Relaxed structures: Mo2N3

Films of Mo2N3 with (010) faces were cut to different thicknesses. Each has the bulk's composition, and bare surfaces. The in-plane lattice was held at the bulk's, and all atoms relaxed.

Mo2N3 (Cm), relaxed in PBEsol:
{"group": "Cm", "cell": {"a": 4.966, "b": 8.545, "c": 5.281, "beta": 108.44}, "sites": [["Mo", "2a", 0.0011, 0, 0.0008], ["Mo", "2a", 0.3167, 0.5, 0.461], ["Mo", "4b", 0.4886, 0.1682, 0.9796], ["N", "2a", 0.2298, 0, 0.7344], ["N", "2a", 0.4159, 0, 0.2358], ["N", "4b", 0.2476, 0.3411, 0.7367], ["N", "4b", 0.4053, 0.3321, 0.2382]]}

The (010) surface of Mo2N3 (Cm), 4.3 Å film, relaxed in r2SCAN:
10
Lattice="5.3149 0.0011 0 -1.5797 4.7329 0 0 0 15.874" pbc="T T F"
N 3.06 2.94 6.564
N 0.214 3.714 6.631
Mo -1.353 4.666 6.567
N 3.989 0.365 7.937
N 0.934 1.226 7.937
Mo 4.455 2.279 7.937
Mo 1.663 3.092 7.937
N 0.214 3.714 9.243
N 3.06 2.94 9.31
Mo -1.353 4.666 9.307

The (010) surface of Mo2N3 (Cm), 4.3 Å film, relaxed in PBEsol:
10
Lattice="5.2811 0.0001 0 -1.5705 4.7112 0 0 0 15.874" pbc="T T F"
N 3.048 2.921 6.557
N 0.215 3.699 6.647
Mo -1.358 4.65 6.57
N 3.956 0.358 7.937
N 0.933 1.213 7.937
Mo 4.427 2.274 7.937
Mo 1.656 3.076 7.937
N 0.215 3.699 9.227
N 3.048 2.921 9.317
Mo -1.358 4.65 9.304

The (010) surface of Mo2N3 (Cm), 8.5 Å film, relaxed in r2SCAN:
20
Lattice="5.3149 0.0011 0 -1.5797 4.7329 0 0 0 20.1465" pbc="T T F"
N 3.073 2.925 6.501
N 0.243 3.688 6.616
Mo -1.362 4.666 6.593
N 3.951 0.389 7.898
Mo 4.517 2.328 7.877
Mo 1.756 3.227 7.932
N 0.97 1.247 7.954
N 3.102 2.8 9.337
N 0.156 3.547 9.291
Mo 0.057 0.053 9.389
N 3.892 0.434 10.809
Mo -0.733 2.42 10.758
N 0.946 1.18 10.855
Mo 2.546 0.86 12.215
N 3.161 2.756 12.248
N 0.18 3.614 12.192
Mo 3.727 4.694 12.269
N 1.033 1.321 13.53
N 3.863 0.558 13.645
Mo -0.572 2.3 13.554

The (010) surface of Mo2N3 (Cm), 8.5 Å film, relaxed in PBEsol:
20
Lattice="5.2811 0.0001 0 -1.5705 4.7112 0 0 0 20.1465" pbc="T T F"
N 3.074 2.9 6.497
N 0.239 3.674 6.646
Mo -1.376 4.649 6.603
N 3.916 0.394 7.906
Mo 4.484 2.319 7.89
Mo 1.746 3.216 7.936
N 0.968 1.24 7.964
N 0.161 3.529 9.298
Mo 0.057 0.049 9.388
N 3.084 2.78 9.352
N 3.869 0.424 10.794
N 0.947 1.174 10.849
Mo -0.728 2.404 10.759
Mo 2.531 0.861 12.211
N 3.131 2.75 12.241
N 0.183 3.596 12.182
Mo 3.699 4.675 12.256
N 1.025 1.318 13.5
Mo -0.591 2.293 13.544
N 3.859 0.545 13.649

The (010) surface of Mo2N3 (Cm), 12.8 Å film, relaxed in r2SCAN:
30
Lattice="5.3149 0.0011 0 -1.5797 4.7329 0 0 0 24.419" pbc="T T F"
N 3.093 2.924 6.49
N 0.257 3.701 6.613
Mo -1.359 4.676 6.58
N 3.962 0.396 7.882
N 0.983 1.253 7.942
Mo 4.531 2.333 7.87
Mo 1.764 3.236 7.909
N 3.119 2.806 9.323
N 0.172 3.55 9.285
Mo 0.07 0.052 9.371
N 3.871 0.445 10.78
N 0.968 1.18 10.849
Mo -0.72 2.414 10.76
Mo 2.55 0.852 12.209
N 3.123 2.74 12.209
N 0.167 3.636 12.209
Mo 3.708 4.714 12.209
N 3.871 0.445 13.639
N 0.968 1.18 13.57
Mo -0.72 2.414 13.659
Mo 0.07 0.052 15.048
N 3.119 2.806 15.095
N 0.172 3.55 15.134
N 3.962 0.396 16.537
N 0.983 1.253 16.477
Mo 4.531 2.333 16.548
Mo 1.764 3.236 16.51
N 0.257 3.701 17.806
Mo -1.359 4.676 17.839
N 3.093 2.924 17.929

The (010) surface of Mo2N3 (Cm), 12.8 Å film, relaxed in PBEsol:
30
Lattice="5.2811 0.0001 0 -1.5705 4.7112 0 0 0 24.419" pbc="T T F"
N 3.091 2.902 6.495
Mo -1.371 4.657 6.6
N 0.251 3.685 6.651
N 3.926 0.401 7.902
Mo 4.496 2.325 7.893
Mo 1.756 3.224 7.927
N 0.98 1.246 7.963
N 3.1 2.785 9.35
N 0.177 3.534 9.301
Mo 0.068 0.049 9.382
N 3.848 0.436 10.772
Mo -0.716 2.402 10.769
N 0.967 1.175 10.852
Mo 2.54 0.848 12.209
N 3.097 2.737 12.209
N 0.171 3.617 12.209
Mo 3.682 4.693 12.209
N 3.848 0.436 13.647
N 0.967 1.175 13.566
Mo -0.716 2.402 13.65
Mo 0.068 0.049 15.037
N 3.1 2.785 15.069
N 0.177 3.534 15.118
N 3.926 0.401 16.517
N 0.98 1.246 16.456
Mo 4.496 2.325 16.526
Mo 1.756 3.224 16.492
N 0.251 3.685 17.768
Mo -1.371 4.657 17.819
N 3.091 2.902 17.924

The (010) surface of Mo2N3 (Cm), 17.1 Å film, relaxed in r2SCAN:
40
Lattice="5.3149 0.0011 0 -1.5797 4.7329 0 0 0 28.6915" pbc="T T F"
N 3.098 2.93 6.479
N 0.264 3.703 6.603
Mo -1.351 4.679 6.569
N 3.969 0.399 7.872
N 0.99 1.256 7.932
Mo -0.777 2.336 7.861
Mo 1.77 3.237 7.898
N 3.126 2.809 9.313
N 0.179 3.553 9.275
Mo 0.076 0.055 9.361
Mo -0.713 2.417 10.748
N 3.878 0.448 10.769
N 0.975 1.183 10.84
Mo 2.553 0.857 12.198
N 3.128 2.744 12.195
N 0.171 3.639 12.198
Mo 3.715 4.717 12.2
N 3.879 0.447 13.629
N 0.977 1.183 13.562
Mo -0.716 2.412 13.644
Mo 0.074 0.046 15.048
N 3.089 2.813 15.063
N 0.187 3.549 15.129
N 3.918 0.377 16.496
N 0.961 1.273 16.494
Mo 4.505 2.351 16.492
Mo 1.763 3.223 16.493
Mo 0.076 0.051 17.943
N 3.088 2.815 17.922
N 0.185 3.549 17.852
Mo -0.714 2.422 19.33
N 3.916 0.443 19.379
N 0.968 1.187 19.416
Mo 2.56 0.871 20.793
N 3.179 2.766 20.819
N 0.2 3.623 20.759
Mo -1.567 4.702 20.831
N 1.053 1.337 22.089
Mo -0.561 2.312 22.122
N 3.888 0.563 22.212

The (010) surface of Mo2N3 (Cm), 17.1 Å film, relaxed in PBEsol:
40
Lattice="5.2811 0.0001 0 -1.5705 4.7112 0 0 0 28.6915" pbc="T T F"
N 3.098 2.904 6.493
Mo -1.367 4.661 6.6
N 0.257 3.689 6.651
N 3.932 0.404 7.901
Mo 4.503 2.328 7.893
Mo 1.761 3.227 7.922
N 0.986 1.249 7.963
N 3.106 2.789 9.347
N 0.183 3.537 9.301
Mo 0.075 0.052 9.381
N 3.855 0.439 10.772
Mo -0.71 2.405 10.767
N 0.974 1.178 10.853
Mo 2.544 0.853 12.206
N 3.101 2.741 12.205
N 0.175 3.62 12.208
Mo 3.689 4.697 12.21
N 3.856 0.437 13.645
N 0.974 1.179 13.568
Mo -0.714 2.4 13.646
Mo 0.071 0.045 15.046
N 3.07 2.793 15.047
N 0.189 3.535 15.123
N 3.886 0.386 16.486
N 0.96 1.265 16.483
Mo 4.474 2.341 16.482
Mo 1.759 3.209 16.485
N 0.189 3.534 17.838
Mo 0.075 0.049 17.925
N 3.069 2.794 17.92
N 3.891 0.433 19.344
Mo -0.71 2.408 19.31
N 0.968 1.181 19.39
N 0.201 3.604 20.729
Mo 2.547 0.871 20.77
N 3.147 2.759 20.79
Mo 3.718 4.684 20.799
N 1.043 1.334 22.04
Mo -0.582 2.306 22.092
N 3.883 0.548 22.199
